Relaxed surfaces of Cu2HgSiTe2Se2 (C2)

Miller indices refer to the conventional cell with roughly a = 12.8 Å, b = 6.0 Å, c = 6.0 Å, beta = 116.8°. A slab's termination, or an adsorbate's site, needn't be the most stable one. Unless it was free, the lattice is the bulk crystal's, which may come from another functional.

A (210) slab (12 Cu, 6 Hg, 12 Se, 6 Si and 12 Te atoms), relaxed in r2SCAN+rVV10 with the first 16 atoms held:
48
Lattice="5.9093 0 0 0.2195 16.392 0 0 0 24.8491" pbc="T T F"
Se 1.632 6.298 11.223
Cu 3.062 0.171 11.317
Cu 2.847 8.368 11.316
Se 1.432 10.322 11.301
Hg 3.064 12.496 11.346
Te 1.45 14.778 11.348
Si 2.955 4.412 11.453
Te 1.614 2.264 11.579
Se 4.477 0.249 13.27
Se 4.277 4.273 13.347
Cu 5.692 2.319 13.363
Hg 5.909 6.446 13.392
Te 4.295 8.729 13.395
Cu 0.217 10.514 13.364
Si 6.019 14.755 13.5
Te 4.679 12.607 13.626
Se 1.206 5.931 6.938
Se 1.648 1.946 7.092
Te 1.379 10.49 7.215
Te 1.735 14.457 7.176
Hg 2.528 7.946 7.746
Cu 2.289 4.094 7.793
Si 2.582 0.114 7.944
Cu 2.839 12.357 7.996
Cu 0.386 6.263 9.127
Cu 6.021 14.482 9.177
Se 4.371 0.056 9.292
Hg 0.065 2.422 9.279
Te 4.27 4.559 9.29
Se 4.778 12.437 9.256
Si 6.019 10.476 9.372
Te 4.695 8.314 9.506
Se 1.721 10.602 15.3
Te 1.294 2.673 15.433
Se 1.337 14.514 15.436
Hg 2.839 0.106 15.487
Cu 3.341 4.39 15.632
Si 3.002 8.674 15.578
Te 1.694 6.48 15.656
Cu 3.074 12.653 15.659
Si 5.088 2.896 16.7
Cu 5.433 6.679 16.871
Cu 5.426 14.98 16.895
Hg 5.598 11.05 16.951
Se 4.271 8.643 17.438
Se 4.427 4.745 17.744
Te 4.302 0.771 17.773
Te 4.161 13.089 17.929

A (51-3) slab (12 Cu, 6 Hg, 12 Se, 6 Si and 12 Te atoms), relaxed in r2SCAN+rVV10 with the first 21 atoms held:
48
Lattice="7.0832 0 0 -2.9254 15.8574 0 0 0 26.4218" pbc="T T F"
Te 2.103 8.107 10.85
Cu 4.377 13.837 11.765
Hg 1.311 1.963 11.923
Si 3.325 10.026 11.969
Cu 2.438 5.875 12.057
Se 4.704 5.1 12.232
Te -1.308 9.426 12.215
Se 3.861 1.164 12.425
Te -0.381 13.197 12.615
Cu 4.819 3.069 13.53
Hg -1.173 7.053 13.688
Si 0.841 15.115 13.734
Cu -0.046 10.965 13.822
Se 2.22 10.189 13.997
Te 3.291 14.516 13.98
Se 1.377 6.254 14.19
Te 0.061 2.429 14.38
Cu 2.334 8.159 15.295
Si 1.282 4.347 15.499
Hg 3.426 12.143 15.453
Cu 0.395 0.197 15.587
Se 0.971 1.653 7.172
Te 0.834 15.007 8.456
Si 1.632 0.409 8.811
Cu 2.217 2.78 8.829
Te 4.728 2.958 8.875
Se 5.507 6.791 8.94
Si 5.665 4.917 10.131
Cu 4.891 0.794 10.215
Cu -0.345 8.044 10.39
Te 1.109 4.38 10.457
Hg 1.314 13.216 10.467
Se -2.804 15.805 10.458
Se 3.546 11.871 10.597
Se -0.198 15.418 15.774
Te 3.605 3.458 15.871
Se -1.123 11.387 15.88
Te 4.696 7.593 16.172
Cu 0.177 13.221 16.52
Cu 5.209 5.203 16.645
Si -1.192 9.587 17.35
Hg 5.657 0.288 17.374
Se 0.119 4.269 17.522
Te 1.358 9.165 17.551
Hg 0.897 6.604 17.915
Te 2.202 12.91 17.91
Cu 3.149 10.733 18.478
Se 5.066 9.84 19.368

A (111) slab (8 Cu, 4 Hg, 8 Se, 4 Si and 8 Te atoms), relaxed in r2SCAN+rVV10 with the first 12 atoms held:
32
Lattice="6.9911 0 0 -0.1121 8.3724 0 0 0 27.807" pbc="T T F"
Cu 4.924 8.339 12.843
Hg 1.597 2.146 12.959
Cu 5.113 4.384 13.028
Si 1.607 6.223 13.048
Se 3.844 6.332 13.632
Se 0.394 4.419 13.841
Te 4.229 2.149 13.904
Te 0.257 8.191 13.903
Cu 0.45 4.17 16.23
Hg 4.002 6.349 16.346
Cu 0.639 0.215 16.415
Si 4.124 2.054 16.435
Te 6.109 1.768 6.979
Si 6.136 1.954 9.291
Cu 2.661 0.208 10.145
Cu 2.445 3.992 10.124
Hg 5.892 6.364 10.067
Se 1.281 2.035 10.25
Se 4.934 0.288 10.489
Te 4.877 3.898 10.491
Te 1.646 6.292 10.488
Se 6.368 2.164 17.002
Se 2.904 0.257 17.249
Te 6.645 6.364 17.246
Te 2.758 3.993 17.353
Cu 3.201 7.807 19.429
Cu 3.328 5.023 19.589
Hg 5.971 2.266 19.662
Si 6.622 6.327 19.765
Se 1.739 6.405 20.632
Se 5.392 4.602 20.693
Te 5.276 8.235 20.828

A (13-2) slab (14 Cu, 7 Hg, 14 Se, 7 Si and 14 Te atoms), relaxed in r2SCAN+rVV10 with the first 21 atoms held:
56
Lattice="7.0832 0 0 1.5288 17.1851 0 0 0 25.4345" pbc="T T F"
Cu 4.307 9.949 10.671
Te 1.982 11.006 10.801
Te 5.907 0.37 11.069
Se 4.422 7.605 11.228
Si 2.803 16.962 11.33
Cu 6.688 6.94 11.664
Se 2.709 14.695 11.79
Hg 5.258 13.779 12.016
Cu 2.265 3.465 12.299
Te 7.023 4.521 12.43
Te 5.393 11.071 12.698
Se 2.379 1.12 12.857
Si 7.844 10.477 12.958
Cu 4.646 0.455 13.293
Se 7.749 8.211 13.419
Hg 3.216 7.294 13.645
Cu 1.751 14.165 13.928
Te 6.509 15.222 14.059
Te 3.351 4.586 14.327
Se 1.865 11.821 14.485
Si 5.801 3.993 14.587
Te 4.411 6.687 7.442
Hg 6.167 0.296 7.617
Te 2.944 13.562 7.641
Se 7.214 3.197 7.762
Cu 6.371 5.302 8.037
Se 5.089 10.408 8.397
Si 4.926 12.647 8.579
Cu 1.972 2.647 9.032
Te 2.333 0.138 9.071
Hg 7.349 9.454 9.296
Cu 6.115 16.256 9.347
Te 0.859 6.771 9.399
Se 6.534 13.937 9.525
Si 3.401 6.236 9.625
Cu 1.818 13.42 9.94
Hg 6.147 3.108 10.166
Se 3.419 3.992 10.271
Se 5.804 1.708 14.998
Cu 4.173 11.2 14.994
Hg 1.449 1.1 15.468
Cu 6.693 7.605 15.599
Te 4.335 8.7 15.742
Te 2.939 15.387 15.773
Se 6.835 5.267 16.168
Si 5.335 14.685 16.257
Hg 7.382 11.027 16.499
Cu 4.329 1.07 16.743
Cu 2.206 4.986 16.657
Se 5.159 12.459 16.818
Si 2.669 7.373 17.125
Cu 8.17 15.642 17.288
Te 2.45 2.523 17.523
Te 7.692 8.649 17.805
Se 6.057 16.116 17.887
Se 3.322 5.907 18.569

A (13-2) slab (14 Cu, 7 Hg, 14 Se, 7 Si and 14 Te atoms), relaxed in r2SCAN+rVV10 with the first 21 atoms held:
56
Lattice="7.0832 0 0 1.5288 17.1851 0 0 0 25.4345" pbc="T T F"
Cu 4.307 9.949 10.671
Te 1.982 11.006 10.801
Te 5.907 0.37 11.069
Se 4.422 7.605 11.228
Si 2.803 16.962 11.33
Cu 6.688 6.94 11.664
Se 2.709 14.695 11.79
Hg 5.258 13.779 12.016
Cu 2.265 3.465 12.299
Te 7.023 4.521 12.43
Te 5.393 11.071 12.698
Se 2.379 1.12 12.857
Si 7.844 10.477 12.958
Cu 4.646 0.455 13.293
Se 7.749 8.211 13.419
Hg 3.216 7.294 13.645
Cu 1.751 14.165 13.928
Te 6.509 15.222 14.059
Te 3.351 4.586 14.327
Se 1.865 11.821 14.485
Si 5.801 3.993 14.587
Te 4.411 6.683 7.443
Hg 6.097 0.275 7.555
Te 2.945 13.562 7.646
Se 7.211 3.196 7.764
Cu 6.374 5.303 8.037
Se 5.089 10.406 8.397
Si 4.926 12.645 8.585
Cu 1.973 2.643 9.034
Te 2.317 0.128 9.065
Hg 7.347 9.452 9.298
Cu 6.104 16.259 9.349
Te 0.862 6.773 9.398
Se 6.533 13.94 9.527
Si 3.401 6.236 9.626
Cu 1.813 13.419 9.942
Hg 6.143 3.098 10.16
Se 3.42 3.992 10.272
Se 5.804 1.711 15.002
Cu 4.174 11.204 14.993
Hg 1.451 1.092 15.459
Cu 6.697 7.607 15.603
Te 4.337 8.705 15.742
Te 2.937 15.385 15.774
Se 6.827 5.269 16.174
Si 5.335 14.691 16.257
Hg 7.379 11.038 16.498
Cu 2.183 4.994 16.647
Cu 4.32 1.084 16.745
Se 5.156 12.464 16.82
Si 2.664 7.389 17.125
Cu 8.172 15.64 17.295
Te 2.437 2.529 17.514
Te 7.691 8.661 17.811
Se 6.059 16.125 17.883
Se 3.319 5.906 18.551

A (33-2) slab (14 Cu, 7 Hg, 14 Se, 7 Si and 14 Te atoms), relaxed in r2SCAN+rVV10 with the first 22 atoms held:
56
Lattice="6.9911 0 0 -1.7345 17.4652 0 0 0 25.2612" pbc="T T F"
Te 5.502 2.259 10.606
Cu 2.625 10.399 10.838
Te 0.301 9.407 11.242
Si 3.873 17.294 11.317
Se 1.636 16.701 11.354
Cu 0.031 6.874 11.471
Se 4.751 6.077 11.637
Hg 1.478 14.065 12.001
Te -1.154 13.148 12.229
Cu 4.695 3.822 12.462
Te 2.371 2.83 12.865
Si -1.049 10.717 12.94
Se 3.705 10.124 12.978
Cu 2.101 0.297 13.095
Se 5.086 16.966 13.26
Hg 3.547 7.488 13.625
Te 0.916 6.571 13.853
Cu 5.03 14.711 14.086
Te 2.706 13.719 14.489
Se 5.775 3.547 14.602
Si 1.021 4.14 14.564
Cu 2.436 11.186 14.719
Te 0.977 15.189 7.057
Te 4.537 5.091 7.766
Si 1.27 12.717 7.9
Se 2.168 1.536 7.987
Hg 3.297 15.884 8.041
Se -1.035 12.399 8.063
Cu 3.964 2.768 8.688
Cu -0.305 5.61 8.757
Te 3.189 8.786 8.849
Cu 0.792 16.951 9.084
Hg 5.54 10.103 9.213
Si 3.543 6.399 9.663
Te 5.341 15.979 9.697
Se 2.499 12.663 9.945
Cu 4.785 13.429 9.887
Se 1.465 5.539 10.13
Hg 1.377 2.59 10.213
Se 0.147 10.377 14.898
Te 1.397 17.443 15.398
Hg 5.85 0.9 15.568
Cu 4.177 4.801 15.798
Cu 0.413 8.114 15.874
Te 4.804 7.216 16.166
Se -0.853 14.47 16.254
Si 1.446 15.046 16.282
Hg 5.479 11.892 16.363
Se 2.113 3.917 16.532
Cu 1.723 1.597 16.715
Si 2.819 8.523 17.021
Te 3.069 10.983 17.311
Cu 4.521 15.721 17.484
Te 6.928 0.572 18.062
Se 1.133 7.693 18.086
Se 2.537 14.655 18.156

A (11-2) slab (16 Cu, 8 Hg, 16 Se, 8 Si and 16 Te atoms), relaxed in r2SCAN+rVV10 with the first 24 atoms held:
64
Lattice="10.9796 0 0 -0.5695 13.9705 0 0 0 24.5996" pbc="T T F"
Si 6.864 1.217 10.589
Si 6.579 8.203 10.589
Te 2.061 2.189 11.029
Te 1.776 9.175 11.029
Cu 2.908 6.895 11.291
Cu 2.624 13.88 11.291
Te 9.238 1.419 11.455
Te 8.953 8.404 11.455
Hg 9.934 5.811 11.814
Hg 9.649 12.796 11.814
Se 5.215 6.933 11.961
Se 4.93 13.918 11.961
Cu 6.047 4.693 12.3
Cu 5.762 11.679 12.3
Se 1.466 5.755 12.853
Se 1.181 12.74 12.853
Si 2.056 3.54 13.174
Si 1.772 10.526 13.174
Te 8.233 4.512 13.614
Te 7.949 11.497 13.614
Cu 9.365 2.233 13.876
Cu 9.081 9.218 13.876
Te 4.43 3.742 14.04
Te 4.145 10.727 14.04
Se 10.421 8.14 7.331
Se 10.786 0.87 7.393
Te 2.655 6.206 8.18
Te 6.747 7.072 8.341
Te 6.876 0.036 8.424
Si 0.188 6.589 8.649
Si 0.122 13.286 8.623
Te 2.642 13.303 8.697
Se 10.176 4.664 9.335
Cu 7.871 5.042 9.346
Se 9.906 11.466 9.342
Cu 7.645 12.083 9.288
Cu 0 1.576 9.607
Cu 4.621 6.671 9.628
Cu -0.34 8.911 9.554
Hg 3.665 4.072 9.758
Hg 3.529 10.993 9.843
Se 6.286 3.479 10.219
Se 6.095 10.474 10.22
Hg 5.182 0.924 14.538
Se 0.736 2.176 14.525
Se 0.453 9.117 14.518
Se 7.284 7.878 14.854
Cu 1.203 6.704 15.091
Cu 1.032 13.677 15.104
Hg 4.542 8.206 15.228
Se 7.827 1.201 15.432
Si 7.827 13.023 15.701
Si 7.93 5.856 15.8
Hg 0.15 4.159 15.943
Cu 7.16 9.822 16.019
Hg -0.021 11.058 16.036
Cu 4.502 12.248 16.018
Cu 4.655 5.172 16.084
Te 3.572 0.14 16.606
Te 10.186 6.439 16.847
Te 2.987 6.823 16.89
Te 10.078 13.376 16.862
Se 6.545 11.74 17.105
Se 6.667 4.791 17.213

A (110) slab (6 Cu, 3 Hg, 6 Se, 3 Si and 6 Te atoms), relaxed in r2SCAN+rVV10 with the first 10 atoms held:
24
Lattice="5.9093 0 0 -2.8449 6.386 0 0 0 29.2811" pbc="T T F"
Se 4.277 2.092 11.644
Hg 0 4.137 12.383
Te -1.614 6.298 13.117
Cu 3.062 1.613 13.66
Te 1.614 3.512 14.579
Si 2.955 5.587 15.148
Se 4.477 1.06 15.535
Cu -0.217 2.991 16.286
Se -1.632 4.847 16.898
Hg 2.845 0.506 17.637
Hg 1.972 5.56 7.171
Te -1.457 3.415 7.9
Cu -0.031 5.187 8.914
Te 1.488 0.965 9.054
Si 2.985 2.847 9.841
Se 1.738 4.753 10.45
Cu -0.077 0.372 10.953
Te 1.246 2.672 18.31
Cu 3.15 4.279 18.989
Te 1.637 6.203 19.804
Si -0.041 1.939 20.401
Se -1.469 3.663 20.888
Cu -0.615 5.845 20.964
Se 1.373 1.337 21.998
